Relaxed surfaces of WO3 (Fd-3m)

Miller indices refer to the conventional cell with roughly a = 10.2 Å. A slab's termination, or an adsorbate's site, needn't be the most stable one. Unless it was free, the lattice is the bulk crystal's, which may come from another functional.

A (111) slab (48 O and 16 W atoms), relaxed in r2SCAN+U with the first 26 atoms held:
64
Lattice="7.2469 0 0 0 12.5519 0 0 0 26.5741" pbc="T T F"
O 5.435 0.479 11.13
O 0.491 4.468 11.13
O 3.132 4.468 11.13
O 1.812 6.755 11.13
O 4.115 10.743 11.13
O 6.756 10.743 11.13
W 0 0 11.469
W 3.623 0 11.469
W 1.812 3.138 11.469
W 0 6.276 11.469
W 3.623 6.276 11.469
W 5.435 9.414 11.469
O 0.491 1.808 11.808
O 3.132 1.808 11.808
O 5.435 5.797 11.808
O 4.115 8.084 11.808
O 6.756 8.084 11.808
O 1.812 12.073 11.808
O 1.812 3.705 13.287
O 0.491 5.992 13.287
O 3.132 5.992 13.287
O 5.435 9.981 13.287
O 4.115 12.268 13.287
O 6.756 12.268 13.287
W 1.812 5.23 14.428
W 5.435 11.506 14.428
O 1.811 1.077 7.065
O 5.427 7.904 7.187
O 5.441 5.265 7.75
W 5.434 6.805 8.493
W 1.811 1.067 8.758
O 0.375 0.249 9.499
O 3.247 0.251 9.501
O 1.81 2.716 9.525
O 3.927 6.576 9.637
O 6.942 6.574 9.645
O 5.44 8.841 9.783
O 5.525 0.936 15.426
O 1.945 7.026 15.405
O 3.457 4.627 15.507
O 4.148 11.081 15.615
O 6.775 11.061 15.569
O 0.791 4.656 15.771
O 0.588 8.895 17.033
W 5.551 1.276 17.139
W 1.846 7.599 17.086
O 1.903 11.216 17.142
W 3.823 4.6 17.245
O 6.953 2.677 17.443
O 4.413 2.766 17.41
O 3.144 8.893 17.417
O 5.673 4.974 17.525
O 3.37 6.331 17.61
W 0.135 10.794 17.624
O 4.271 0.137 17.713
O 5.506 10.297 17.735
W 3.691 10.739 17.727
O 6.853 0.098 17.759
O 2.196 4.052 17.944
O 0.81 6.341 17.913
W 0.222 4.381 17.956
O 0.423 10.47 19.264
O 3.401 10.797 19.393
O 0.053 4.276 19.629

A (111) slab (24 O and 8 W atoms), relaxed in r2SCAN+U with the first 13 atoms held:
32
Lattice="7.2469 0 0 -3.6234 6.276 0 0 0 25.0948" pbc="T T F"
W 5.435 1.046 10.667
O 4.115 0.284 11.808
O 6.756 0.284 11.808
O 5.435 2.571 11.808
O 1.812 0.479 13.287
O -0.491 4.468 13.287
O 4.115 4.468 13.287
W 0 0 13.626
W 3.623 0 13.626
W -1.812 3.138 13.626
O -0.491 1.808 13.964
O 4.115 1.808 13.964
O 1.812 5.797 13.964
O 4.107 0.279 7.003
O 6.763 0.279 7.003
O 5.435 2.58 7.003
O 1.812 1.636 7.388
O 0.511 3.889 7.388
O 3.113 3.889 7.388
W -0.055 2.06 7.608
W 3.679 2.06 7.608
W 1.812 5.294 7.608
O -0.425 1.847 9.318
O 4.048 1.847 9.318
O 1.812 5.72 9.318
O -1.812 3.681 15.341
O -3.153 6.004 15.341
O -0.47 6.004 15.341
W -1.812 5.23 16.803
O 1.812 0.521 17.638
O -0.455 4.447 17.638
O 4.078 4.447 17.638

A (210) slab (60 O and 20 W atoms), relaxed in r2SCAN+U with the first 30 atoms held:
80
Lattice="10.2486 0 0 -5.1243 11.4583 0 0 0 26.1983" pbc="T T F"
O 6.405 8.069 11.118
O 1.281 4.321 11.332
W 0 0 11.38
W 2.562 5.729 11.38
O 3.843 7.137 11.429
O -1.281 3.389 11.643
O -1.976 9.74 11.953
O 4.538 9.74 11.953
O 3.843 4.632 12.264
O 8.968 0.884 12.478
W 7.686 2.292 12.526
W 5.124 8.021 12.526
O 6.405 3.7 12.574
O -3.843 11.41 12.789
O 1.976 6.302 13.099
O 5.711 6.302 13.099
O 6.405 1.194 13.41
O -3.843 8.904 13.624
O 3.843 0.262 13.72
W 5.124 4.583 13.672
W -2.562 10.312 13.672
O 3.843 7.973 13.934
O 4.538 2.865 14.245
O 8.273 2.865 14.245
O -1.281 9.215 14.556
W 5.124 1.146 14.818
O 3.843 5.467 14.77
W 2.562 6.875 14.818
O 1.281 8.283 14.866
O 6.405 4.535 15.08
O 3.483 3.996 6.94
O 8.104 0.285 7.545
O -1.206 6.848 7.6
O 1.394 5.97 7.682
O 0.76 8.688 7.999
W 2.497 4.552 8.198
O 6.227 2.025 8.34
O -3.028 8.431 8.625
O 1.332 3.31 8.748
W 0 6.697 8.772
W 7.588 1.168 8.922
O 9.002 2.564 9.133
O -1.312 10.51 9.05
W 0.217 9.698 9.324
O -0.521 5.179 9.566
O 3.446 5.019 9.657
O 1.435 10.915 9.705
O 9.131 0.075 10.013
O -0.67 8.188 10.128
W -2.741 9.163 10.133
O -3.802 10.602 10.162
W -0.054 3.313 10.31
O 1.521 6.769 10.265
O 7.154 1.73 10.874
O 0.702 1.768 10.866
O 0.6 10.872 15.346
O -3.276 10.684 15.468
O 1.426 5.915 15.828
O 6.388 1.995 15.893
W 0.003 9.181 15.894
W 7.562 3.493 16.11
O -1.211 4.828 16.155
O 3.994 1.139 16.42
O 3.412 7.577 16.515
O -0.516 7.512 16.609
O 1.44 1.55 16.742
O 8.887 2.209 16.913
O -1.231 10.032 17.046
W -2.473 11.438 16.965
W -0.214 5.803 17.364
O 1.338 9.331 17.4
O 6.964 3.96 17.638
W 0.209 2.39 17.764
O 0.684 4.136 17.936
W 2.438 8.01 17.992
O 1.344 6.65 18.434
O -3.023 11.234 18.561
O -1.296 5.912 18.654
O 0.105 1.671 19.293
O 3.42 8.506 19.286

A (311) slab (48 O and 16 W atoms), relaxed in r2SCAN+U with the first 26 atoms held:
64
Lattice="7.2469 0 0 -3.6234 12.0176 0 0 0 26.3278" pbc="T T F"
O 0.491 0.648 10.814
O 3.132 0.648 10.814
O -0.491 8.296 11.586
O 4.115 8.296 11.586
O 1.812 6.805 11.651
O -1.812 10.675 11.94
W 1.812 0.546 12.182
W 0 6.555 12.182
W 3.623 6.555 12.182
O 1.812 2.435 12.424
O -1.812 6.305 12.713
O 0.491 4.814 12.778
O 3.132 4.814 12.778
O 0.491 0.444 13.55
O 3.132 0.444 13.55
W 1.812 3.824 13.727
O 0.491 7.203 13.904
O 3.132 7.203 13.904
O 5.435 1.343 14.741
O 0.491 2.833 14.676
O 3.132 2.833 14.676
O 1.812 5.212 15.03
W 0 1.093 15.272
W 3.623 1.093 15.272
W 1.812 7.101 15.272
O 1.812 8.99 15.514
O 0.328 11.124 7.294
O 3.295 11.124 7.294
O -1.812 7.072 8.23
O -0.45 1.64 8.323
O 4.073 1.64 8.323
O -0.616 4.316 8.493
O 4.239 4.316 8.493
O 1.812 0.12 8.576
W 5.435 2.78 8.849
W 0.042 11.834 8.8
W 3.582 11.834 8.8
W 5.435 5.622 9.133
O 1.812 11.655 9.514
O -0.497 10.108 9.68
O 4.121 10.108 9.68
O 5.435 2.775 10.543
O -0.513 5.908 10.514
O 4.137 5.908 10.514
W -1.812 9.422 10.721
O 1.812 0.848 15.844
O 0.526 11.441 16.007
O 3.098 11.441 16.007
O 0.434 6.799 16.645
O 3.19 6.799 16.645
W 1.812 10.34 16.884
O -0.375 1.916 17.087
O 3.998 1.916 17.087
O -1.812 8.172 17.67
O 0.445 9.589 17.904
O 3.179 9.589 17.904
W 5.435 1.556 18.134
W -0.016 7.71 18.178
W 3.639 7.71 18.178
O 1.812 11.785 18.354
O 1.812 7.638 18.709
O -0.497 6.79 19.518
O 4.121 6.79 19.518
O 5.435 2.402 19.609
